Relaxed structures from a DFT study of interstitial H near the interface of Si3N4 on Si(001)

They can include metastable forms and reference structures, such as a clean host or a free molecule. Learned potentials proposed many of the starting structures, and made any amorphous part.

A periodic cell (H19N72Si163, charge +1), relaxed in r2SCAN:
254
Lattice="11.5491 0 0 0 11.5491 0 0.5542 0.4135 28.1478" pbc="T T T"
N 6.861 3.52 0.032
N 11.401 5.018 0.097
Si 6.566 8.941 0.053
N 6.56 10.629 0.129
H 0.104 5.983 0.275
N 4.038 3.923 0.475
N 4.158 0.212 0.578
Si 9.715 0.448 0.805
Si 9.923 4.545 0.983
Si 9.719 8.459 0.979
Si 2.478 3.449 1.152
Si 5.642 3.786 1.22
Si 2.549 11.508 1.242
Si 2.809 7.712 1.321
Si 5.645 11.403 1.419
Si 5.205 7.821 1.544
Si 9.964 2.359 2.222
Si 2.118 5.652 2.341
Si 9.764 6.379 2.377
Si 5.88 5.797 2.509
Si 9.625 10.196 2.488
Si 5.989 1.905 2.581
Si 2.156 9.622 2.572
Si 2.261 1.792 2.708
Si 5.709 9.663 2.931
Si 8.032 2.149 3.726
Si 0.178 6.043 3.699
Si 0.195 2.135 3.791
Si 7.867 6.039 3.771
Si 0.093 9.87 3.766
Si 3.957 5.759 3.883
Si 7.817 9.834 3.953
Si 4.139 1.917 4.055
Si 3.829 9.718 4.217
Si 0.172 4.097 5.107
Si 7.918 4.067 5.114
Si 0.156 7.912 5.139
Si 0.154 0.209 5.192
Si 7.882 0.256 5.224
Si 7.842 7.873 5.241
Si 4.034 3.915 5.296
Si 3.937 7.684 5.314
Si 3.991 0.106 5.488
Si 9.816 4.046 6.513
Si 9.798 7.845 6.549
Si 9.797 0.164 6.597
Si 2.05 4.018 6.558
Si 6.005 4.019 6.552
Si 2.009 7.832 6.609
Si 5.917 7.822 6.594
Si 2 0.187 6.684
Si 5.997 0.169 6.676
Si 9.796 2.137 7.909
Si 9.797 5.935 7.931
Si 9.79 9.754 7.946
Si 2.022 2.139 7.976
Si 5.955 2.131 7.965
Si 2.039 5.917 7.954
Si 5.951 5.916 7.952
Si 5.954 9.74 7.965
Si 2.052 9.752 7.969
Si 3.989 2.138 9.283
Si 7.884 2.135 9.295
Si 11.672 2.134 9.34
Si 3.991 5.939 9.278
Si 7.869 5.932 9.303
Si 11.695 5.915 9.33
Si 7.865 9.725 9.329
Si 11.701 9.73 9.345
Si 4.003 9.759 9.298
Si 3.998 0.17 10.584
Si 7.865 0.174 10.582
Si 11.7 0.16 10.618
Si 7.851 4.044 10.696
Si 11.697 4.043 10.732
Si 3.979 4.051 10.67
Si 3.997 7.829 10.688
Si 7.847 7.805 10.727
Si 11.707 7.801 10.736
Si 2.088 0.187 11.95
Si 5.931 0.217 11.908
Si 9.771 11.667 11.94
Si 5.891 4.069 12.033
Si 9.767 4.029 12.062
Si 2.093 4.053 12.086
Si 2.1 7.811 12.107
Si 5.895 7.816 12.093
Si 9.772 7.768 12.089
Si 9.789 2.033 13.267
Si 5.87 2.114 13.306
Si 2.063 9.831 13.319
Si 9.752 9.755 13.316
Si 5.955 9.865 13.26
Si 2.131 2.08 13.351
Si 9.741 5.879 13.542
Si 2.125 5.91 13.583
Si 5.853 5.898 13.55
Si 7.837 2.003 14.528
Si 11.716 1.976 14.594
Si 4.032 10.031 14.568
Si 7.837 9.735 14.663
Si 11.668 9.795 14.663
Si 4.015 2.191 14.783
Si 7.78 5.813 14.912
Si 11.707 5.804 14.902
Si 4 5.887 15.119
Si 4.177 8.204 15.935
Si 7.834 11.704 15.924
Si 11.522 7.877 16.013
Si 11.621 11.69 16.049
Si 4.01 0.286 16.128
Si 7.86 3.721 16.081
Si 11.708 3.738 16.101
Si 7.731 7.849 16.112
Si 3.998 3.788 16.583
H 1.223 8.162 16.93
H 9.579 9.77 17.134
Si 9.66 0.668 17.294
Si 9.789 3.139 17.293
Si 9.64 8.283 17.343
Si 1.992 0.265 17.403
Si 6.025 11.693 17.399
Si 5.933 8.514 17.485
Si 2.722 8.834 17.566
Si 6.178 3.205 17.656
Si 1.817 3.316 17.737
N 6.055 10.119 18.196
N 2.164 10.289 18.317
N 6.285 1.537 18.464
N 1.632 1.648 18.487
N 2.889 7.498 18.607
H 6.435 6.636 18.782
H 11.707 7.236 18.781
N 5.724 7.363 18.77
N 9.82 3.994 18.873
N 6.664 4.326 18.95
N 1.356 4.538 18.938
H 6.753 10.09 18.949
N 4.046 5.099 19.446
N 11.149 9.892 19.418
Si 9.932 11.159 19.407
Si 4.259 6.821 19.468
Si 1.415 7.363 19.536
Si 9.833 8.719 19.64
Si 8.242 4.06 19.678
Si 11.347 4.254 19.762
Si 1.242 10.164 19.842
Si 0.791 1.376 20.064
N 8.771 10.076 20.142
N 10.679 0.875 20.221
Si 6.432 1.675 20.228
Si 5.391 4.287 20.203
Si 2.493 4.895 20.269
H 10.056 1.649 20.427
N 7.841 2.612 20.615
N 1.659 8.744 20.567
N 5.118 2.692 20.705
N 0.523 2.934 20.658
N 1.772 6.345 20.802
N 1.589 11.546 20.838
H 4.024 10.291 20.873
N 9.315 7.755 20.992
N 8.411 5.042 21.089
H 6.143 8.644 21.058
N 4.187 7.167 21.22
N 10.972 5.072 21.27
N 6.007 0.55 21.51
H 6.545 5.771 21.63
Si 2.605 7.728 21.552
Si 8.363 9.209 21.622
N 5.799 5.088 21.679
Si 9.613 6.144 21.694
N 6.638 9.213 21.742
N 3.102 4.375 21.818
N 4 10.393 21.889
Si 8.315 3.581 22
Si 11.265 3.488 22.051
Si 4.902 1.786 22.168
Si 4.306 5.688 22.24
Si 5.715 10.563 22.306
Si 2.669 11.472 22.258
N 3.187 1.573 22.369
N 9.802 2.77 22.379
H 11.608 8.787 22.544
Si 2.52 3.103 22.845
H 11.038 11.562 22.809
N 11.319 7.962 23.06
N 2.422 8.072 23.133
N 0.836 3.033 23.218
N 8.981 9.528 23.242
N 9.302 6.406 23.424
N 8.006 3.797 23.707
N 5.456 2.024 23.822
Si 9.831 8.071 23.848
N 2.113 10.828 23.822
N 10.905 11.51 23.818
N 8.236 0.933 23.858
Si 9.12 2.402 23.905
N 4.231 5.936 23.934
Si 1.115 7.419 23.95
N 6.066 10.812 24.011
N 1.369 5.776 24.094
Si 9.242 11.072 24.19
H 4.451 7.908 24.253
Si 2.683 9.237 24.34
N 3.096 3.521 24.381
Si 6.602 0.872 24.453
H 0.609 5.263 24.534
Si 8.401 5.313 24.488
N 4.319 8.811 24.698
Si 11.997 2.735 24.844
Si 2.835 5.193 24.76
Si 0.809 11.53 24.787
N 7.053 6.289 24.893
Si 5.508 5.626 25.036
N 10.29 2.501 25.072
Si 4.478 2.784 25.079
N 1.417 8.423 25.342
Si 5.573 9.757 25.299
N 1.305 1.477 25.536
N 10.107 8.385 25.567
N 5.248 4.125 25.804
N 11.956 4.077 25.903
N 8.818 10.827 25.863
N 9.121 4.869 26.017
N 6.585 0.998 26.194
N 11.895 10.703 26.156
N 3.933 1.718 26.318
Si 10.316 3.71 26.256
N 6.992 8.829 26.287
Si 11.673 9.026 26.278
Si 8.827 9.215 26.365
N 2.82 5.33 26.497
Si 6.78 7.066 26.454
N 4.756 10.568 26.526
N 5.204 6.506 26.582
Si 2.314 1.706 26.946
Si 5.044 0.622 27.007
H 4.054 10.022 27.009
Si 8.009 11.929 27.04
Si 4.448 5.051 27.084
Si 1.421 4.566 27.167
H 10.277 3.24 27.637
Si 8.588 5.069 27.687
N 7.803 6.573 27.696
Si 12.003 11.067 27.836
N 9.041 1.322 27.904
N 2.06 3.17 27.942
H 2.985 8.31 28.038
N 11.61 9.237 28.041
N 2.042 11.873 27.998
H 7.754 2.965 28.124
H 8.397 7.3 28.083
N 8.848 8.993 28.073

A periodic cell (H19N72Si163, net moment 1 μB), relaxed in r2SCAN:
254
Lattice="11.5491 0 0 0 11.5491 0 0.5542 0.4135 28.1478" pbc="T T T"
N 6.858 3.525 0.028
Si 6.556 8.945 0.045
N 11.398 5.021 0.096
N 6.552 10.632 0.12
H 0.109 5.984 0.276
N 4.036 3.922 0.466
N 4.156 0.216 0.575
Si 9.711 0.451 0.794
Si 9.919 4.557 0.985
Si 9.712 8.46 0.977
Si 2.48 3.45 1.148
Si 5.639 3.792 1.214
Si 2.55 11.51 1.242
Si 2.819 7.72 1.326
Si 5.647 11.411 1.411
Si 5.212 7.829 1.549
Si 9.97 2.366 2.213
Si 2.131 5.658 2.341
Si 9.773 6.389 2.38
Si 5.889 5.804 2.506
Si 9.634 10.203 2.482
Si 5.998 1.914 2.575
Si 2.171 9.63 2.578
Si 2.274 1.798 2.707
Si 5.723 9.676 2.929
Si 8.043 2.162 3.72
Si 0.194 6.057 3.695
Si 0.208 2.151 3.781
Si 7.878 6.049 3.77
Si 0.107 9.884 3.762
Si 3.973 5.771 3.885
Si 7.832 9.849 3.952
Si 4.154 1.93 4.054
Si 3.849 9.733 4.221
Si 0.196 4.112 5.103
Si 7.942 4.079 5.113
Si 0.184 7.926 5.133
Si 0.181 0.229 5.181
Si 7.907 0.273 5.22
Si 7.866 7.887 5.238
Si 4.06 3.927 5.298
Si 3.964 7.699 5.316
Si 4.02 0.123 5.491
Si 9.845 4.065 6.509
Si 9.83 7.861 6.54
Si 9.831 0.189 6.584
Si 2.077 4.035 6.558
Si 6.035 4.034 6.555
Si 5.947 7.842 6.596
Si 2.036 7.851 6.607
Si 2.026 0.209 6.679
Si 6.029 0.191 6.679
Si 9.836 2.157 7.905
Si 9.835 5.955 7.927
Si 9.844 9.778 7.923
Si 2.057 2.158 7.979
Si 5.998 2.151 7.974
Si 2.074 5.937 7.953
Si 5.989 5.935 7.953
Si 2.09 9.775 7.962
Si 5.998 9.761 7.966
Si 4.028 2.161 9.286
Si 7.937 2.156 9.303
Si 11.707 2.16 9.343
Si 0.184 5.942 9.332
Si 4.03 5.965 9.278
Si 7.912 5.956 9.301
Si 0.193 9.757 9.339
Si 4.042 9.786 9.291
Si 7.933 9.752 9.303
Si 4.044 0.193 10.586
Si 7.936 0.183 10.575
Si 11.744 0.184 10.618
Si 4.026 4.077 10.669
Si 7.915 4.071 10.7
Si 11.741 4.071 10.736
Si 7.927 7.846 10.701
Si 11.759 7.832 10.735
Si 4.048 7.862 10.681
Si 5.997 0.221 11.884
Si 2.131 0.219 11.951
Si 5.95 4.093 12.02
Si 5.98 7.885 12.042
Si 9.829 11.676 11.959
Si 2.14 4.094 12.086
Si 9.826 4.075 12.089
Si 9.832 7.786 12.097
Si 2.153 7.851 12.107
Si 2.174 2.12 13.348
Si 5.937 2.113 13.267
Si 9.842 2.061 13.264
Si 9.805 9.758 13.342
Si 2.094 9.871 13.326
Si 5.992 9.899 13.276
Si 5.983 5.976 13.462
Si 9.859 5.92 13.593
Si 2.188 5.952 13.582
Si 7.888 2.019 14.522
Si 11.759 2.015 14.602
Si 4.054 10.089 14.583
Si 4.095 2.201 14.733
Si 7.877 9.75 14.678
Si 11.716 9.763 14.695
Si 7.857 5.862 14.901
Si 11.824 5.909 14.999
Si 4.159 6.056 14.972
Si 7.859 11.729 15.931
Si 4.138 8.279 15.972
Si 11.621 11.698 16.006
Si 7.967 3.752 16.055
Si 11.787 3.77 16.12
Si 7.774 7.873 16.144
Si 3.982 0.343 16.166
Si 4.46 4.001 16.195
Si 11.847 7.969 16.237
H 9.625 9.778 17.146
Si 9.691 0.677 17.308
Si 9.849 3.153 17.294
Si 9.746 8.286 17.303
Si 2.349 8.654 17.4
Si 1.917 11.741 17.437
Si 6.022 11.718 17.381
Si 5.91 8.544 17.476
H 3.105 3.225 17.59
Si 6.291 3.247 17.611
Si 1.638 3.147 17.897
N 6.08 10.151 18.183
N 2.084 10.207 18.28
N 6.294 1.577 18.436
N 2.751 7.401 18.544
N 1.406 1.501 18.566
N 5.634 7.376 18.738
H 6.38 6.691 18.833
N 9.788 3.993 18.891
H 11.572 7.154 18.9
H 6.819 10.118 18.898
N 6.657 4.344 18.951
N 1.277 4.463 19.008
N 3.998 5.077 19.431
Si 4.163 6.809 19.404
Si 9.878 11.124 19.44
Si 1.34 7.305 19.546
N 11.1 9.871 19.464
Si 9.799 8.678 19.614
Si 8.218 4.062 19.694
Si 11.284 4.214 19.819
Si 1.214 10.115 19.816
N 8.694 10.02 20.099
Si 0.647 1.278 20.157
Si 6.402 1.681 20.208
Si 5.351 4.279 20.171
Si 2.458 4.867 20.271
N 10.55 0.773 20.403
H 9.934 1.545 20.641
N 7.801 2.616 20.635
N 1.617 8.698 20.558
N 5.078 2.682 20.682
N 0.414 2.86 20.701
N 1.732 6.305 20.823
H 3.98 10.232 20.879
N 1.534 11.48 20.87
N 9.284 7.733 20.995
H 6.108 8.646 21.043
N 8.381 5.037 21.112
N 4.144 7.145 21.185
N 10.937 5.047 21.318
N 5.976 0.542 21.491
Si 2.567 7.696 21.539
H 6.502 5.761 21.599
Si 8.328 9.185 21.602
N 5.766 5.067 21.658
Si 9.585 6.134 21.709
N 6.603 9.191 21.749
N 3.072 4.343 21.818
N 3.974 10.375 21.891
Si 8.265 3.581 22.022
Si 4.865 1.774 22.145
Si 11.216 3.466 22.091
Si 4.274 5.673 22.212
Si 5.688 10.554 22.29
Si 2.636 11.442 22.254
N 3.151 1.549 22.366
N 9.747 2.767 22.415
H 11.587 8.745 22.492
Si 2.486 3.079 22.845
H 11.017 11.548 22.808
N 11.299 7.954 23.057
N 2.403 8.057 23.125
N 0.803 3.015 23.242
N 8.956 9.524 23.229
N 9.278 6.406 23.437
N 7.96 3.8 23.737
N 5.427 2.014 23.806
Si 9.81 8.073 23.839
N 2.097 10.815 23.834
N 10.886 11.505 23.82
N 8.207 0.926 23.862
Si 9.074 2.403 23.934
N 4.21 5.923 23.915
Si 1.094 7.408 23.942
N 6.039 10.805 24
N 1.346 5.765 24.095
H 4.437 7.905 24.239
Si 9.22 11.066 24.178
Si 2.663 9.221 24.333
Si 6.572 0.863 24.441
N 3.071 3.507 24.378
H 0.586 5.25 24.531
Si 8.377 5.319 24.496
Si 2.816 5.181 24.747
N 4.298 8.799 24.702
Si 0.792 11.518 24.786
Si 11.964 2.718 24.863
N 7.029 6.295 24.894
Si 5.485 5.625 25.022
N 10.255 2.494 25.096
Si 4.46 2.778 25.067
N 1.398 8.406 25.339
Si 5.551 9.754 25.289
N 1.282 1.464 25.548
N 10.091 8.383 25.562
N 5.232 4.122 25.791
N 11.934 4.064 25.916
N 8.803 10.823 25.856
N 9.109 4.884 26.023
N 6.569 0.996 26.185
N 11.883 10.692 26.157
N 3.919 1.714 26.315
Si 10.292 3.715 26.266
N 6.976 8.829 26.287
Si 11.659 9.015 26.274
Si 8.814 9.213 26.36
N 2.806 5.319 26.488
Si 6.755 7.066 26.452
N 4.743 10.564 26.524
N 5.18 6.504 26.574
Si 2.302 1.701 26.947
Si 5.032 0.62 27.001
H 4.035 10.022 27.001
Si 7.998 11.928 27.027
Si 4.434 5.045 27.072
Si 1.41 4.56 27.166
H 10.243 3.257 27.651
Si 8.579 5.083 27.691
N 7.778 6.577 27.698
Si 11.997 11.06 27.833
N 9.032 1.318 27.897
N 2.054 3.167 27.945
H 2.992 8.32 28.043
N 11.603 9.229 28.04
N 2.037 11.868 28.003
H 7.751 2.97 28.119
H 8.37 7.309 28.081
N 8.838 8.993 28.07

A periodic cell (H19N72Si163, charge -1), relaxed in r2SCAN:
254
Lattice="11.5491 0 0 0 11.5491 0 0.5542 0.4135 28.1478" pbc="T T T"
N 6.842 3.515 0.014
Si 6.547 8.937 0.013
N 11.384 4.997 0.065
N 6.545 10.626 0.103
H 0.075 5.969 0.219
N 4.018 3.929 0.454
N 4.147 0.207 0.55
Si 9.705 0.442 0.78
Si 9.71 8.454 0.946
Si 9.911 4.531 0.961
Si 2.461 3.444 1.124
Si 5.624 3.789 1.198
Si 2.538 11.508 1.212
Si 2.81 7.714 1.323
Si 5.636 11.402 1.391
Si 5.207 7.825 1.533
Si 9.961 2.35 2.208
Si 2.118 5.653 2.338
Si 9.765 6.37 2.357
Si 5.879 5.799 2.498
Si 9.63 10.188 2.47
Si 5.982 1.907 2.563
Si 2.162 9.631 2.567
Si 2.26 1.792 2.69
Si 5.716 9.671 2.916
Si 8.028 2.151 3.718
Si 0.178 6.047 3.694
Si 0.197 2.137 3.782
Si 7.871 6.04 3.763
Si 0.098 9.874 3.761
Si 3.964 5.765 3.885
Si 7.825 9.839 3.945
Si 4.14 1.922 4.047
Si 3.843 9.729 4.213
Si 0.185 4.1 5.107
Si 7.931 4.07 5.114
Si 0.17 7.917 5.139
Si 0.168 0.215 5.193
Si 7.896 0.26 5.225
Si 7.856 7.878 5.239
Si 4.051 3.92 5.3
Si 3.956 7.696 5.32
Si 4.009 0.115 5.492
Si 9.832 4.052 6.518
Si 9.814 0.174 6.603
Si 2.067 4.025 6.564
Si 6.025 4.025 6.566
Si 2.026 7.841 6.614
Si 5.939 7.835 6.61
Si 9.815 7.854 6.555
Si 2.018 0.196 6.69
Si 6.018 0.18 6.691
Si 9.823 2.146 7.923
Si 9.825 5.943 7.941
Si 2.047 2.148 7.991
Si 5.989 2.141 7.991
Si 2.065 5.927 7.964
Si 5.981 5.927 7.972
Si 2.077 9.762 7.981
Si 5.988 9.754 7.994
Si 9.819 9.763 7.958
Si 7.925 2.146 9.33
Si 4.017 2.154 9.305
Si 7.907 5.943 9.327
Si 11.725 5.929 9.347
Si 4.019 5.955 9.297
Si 4.028 9.773 9.319
Si 11.699 2.149 9.361
Si 7.911 9.74 9.362
Si 11.73 9.743 9.364
Si 4.027 0.186 10.61
Si 7.928 0.187 10.631
Si 11.734 0.174 10.642
Si 4.014 4.069 10.696
Si 7.909 4.06 10.734
Si 4.029 7.844 10.716
Si 11.736 4.06 10.758
Si 7.904 7.814 10.761
Si 11.746 7.814 10.761
Si 5.97 0.213 11.924
Si 2.115 0.209 11.983
Si 9.838 11.69 12.014
Si 2.13 4.081 12.122
Si 5.937 4.082 12.053
Si 9.828 4.07 12.12
Si 2.134 7.828 12.146
Si 5.942 7.825 12.108
Si 9.831 7.781 12.142
Si 5.921 2.114 13.308
Si 9.885 2.08 13.335
Si 5.994 9.865 13.286
Si 2.167 2.108 13.388
Si 9.821 9.763 13.386
Si 2.084 9.857 13.353
Si 2.163 5.929 13.637
Si 5.915 5.913 13.57
Si 9.85 5.909 13.634
Si 7.892 2.026 14.527
Si 4.065 10 14.584
Si 11.804 2.085 14.72
Si 7.874 9.741 14.694
Si 4.073 2.166 14.786
Si 11.727 9.805 14.756
Si 7.843 5.856 14.937
Si 4.069 5.919 15.129
Si 11.805 5.902 15.059
Si 7.891 11.733 15.927
Si 4.102 8.211 16.001
Si 4.047 0.256 16.129
Si 7.933 3.744 16.068
Si 11.684 11.743 16.087
Si 7.769 7.876 16.172
Si 0.345 3.813 16.328
Si 11.815 7.997 16.274
Si 4.092 3.776 16.546
H 9.627 9.845 17.064
Si 9.704 0.701 17.32
Si 9.836 3.167 17.312
Si 9.714 8.374 17.35
Si 2.34 8.638 17.444
Si 2.059 11.747 17.448
Si 6.067 11.702 17.379
Si 5.891 8.537 17.483
Si 6.224 3.215 17.621
H 11.262 5.873 17.812
Si 2.124 3.306 17.994
N 6.117 10.142 18.173
N 2.162 10.208 18.297
N 6.31 1.55 18.443
N 1.782 1.598 18.533
N 2.689 7.33 18.512
N 11.816 5.715 18.644
N 5.592 7.419 18.768
N 9.673 3.996 18.883
N 6.641 4.332 18.925
H 6.854 10.101 18.888
H 6.361 6.781 18.951
N 4.093 5.092 19.414
Si 4.115 6.804 19.397
Si 1.152 7.069 19.421
N 11.157 9.997 19.449
Si 9.961 11.224 19.466
H 11.213 7.662 19.562
Si 8.161 4.073 19.68
Si 11.11 4.583 19.71
Si 9.956 8.706 19.663
Si 1.265 10.098 19.82
Si 0.837 1.464 20.019
N 10.724 1.024 20.186
Si 6.414 1.679 20.204
H 10.098 1.82 20.234
Si 5.394 4.302 20.179
Si 2.539 4.625 20.157
N 8.815 10.145 20.192
N 0.555 3.21 20.44
N 1.583 8.602 20.478
N 7.797 2.624 20.631
N 5.096 2.697 20.667
N 1.739 6.11 20.681
N 1.576 11.54 20.818
N 9.208 7.794 21.008
H 6.12 8.674 21.009
H 3.928 10.02 20.953
N 8.33 5.067 21.086
N 4.092 7.124 21.169
N 10.849 5.169 21.33
Si 2.469 7.563 21.439
N 5.987 0.565 21.497
H 6.506 5.787 21.625
Si 8.331 9.247 21.585
N 5.78 5.085 21.68
Si 9.489 6.204 21.709
N 6.602 9.234 21.711
N 3.146 4.312 21.797
Si 11.26 3.578 21.948
N 3.98 10.382 21.904
Si 8.296 3.601 21.981
Si 4.886 1.803 22.132
Si 4.264 5.674 22.184
Si 2.646 11.463 22.207
N 9.814 2.816 22.326
Si 5.683 10.576 22.265
N 3.18 1.558 22.358
H 11.556 8.706 22.418
Si 2.522 3.089 22.819
H 11.024 11.524 22.779
N 2.359 8.021 23.034
N 11.261 7.958 23.035
N 0.819 3.016 23.11
N 8.926 9.543 23.245
N 9.222 6.439 23.442
N 8.007 3.79 23.695
N 8.225 0.943 23.831
N 5.437 2.044 23.799
Si 9.133 2.402 23.841
Si 9.778 8.092 23.823
N 2.082 10.814 23.777
N 10.881 11.507 23.788
N 4.192 5.927 23.9
Si 1.067 7.41 23.897
N 6.039 10.829 23.982
N 1.326 5.766 24.062
H 4.439 7.908 24.175
Si 2.653 9.207 24.218
Si 9.216 11.072 24.161
Si 6.586 0.886 24.417
N 3.042 3.51 24.38
H 0.567 5.255 24.501
Si 8.371 5.306 24.477
N 4.286 8.803 24.633
Si 2.797 5.195 24.724
Si 0.792 11.515 24.742
Si 11.995 2.731 24.76
N 7.014 6.262 24.894
N 10.292 2.491 25.021
Si 5.46 5.627 25.006
Si 4.449 2.786 25.052
Si 5.531 9.759 25.241
N 1.395 8.415 25.28
N 1.288 1.469 25.484
N 10.09 8.388 25.547
N 5.209 4.128 25.787
N 8.804 10.833 25.846
N 11.951 4.058 25.853
N 9.112 4.853 26.002
N 11.885 10.699 26.125
N 6.57 0.998 26.169
Si 10.313 3.691 26.21
Si 11.664 9.019 26.229
N 3.915 1.707 26.29
N 6.975 8.821 26.266
Si 8.813 9.217 26.338
Si 6.75 7.056 26.434
N 2.789 5.336 26.47
N 4.741 10.553 26.499
N 5.167 6.515 26.566
Si 2.293 1.698 26.9
H 4.003 10.025 26.945
Si 5.03 0.611 26.972
Si 7.993 11.929 27.012
Si 1.401 4.551 27.125
Si 4.415 5.059 27.059
H 10.289 3.234 27.598
Si 8.574 5.058 27.662
N 7.782 6.561 27.675
Si 11.989 11.056 27.8
N 9.02 1.319 27.893
N 2.046 3.162 27.91
H 2.978 8.312 28.042
N 11.599 9.23 28.006
N 2.026 11.87 27.971
H 7.733 2.959 28.109
H 8.375 7.292 28.057
N 8.832 8.989 28.051
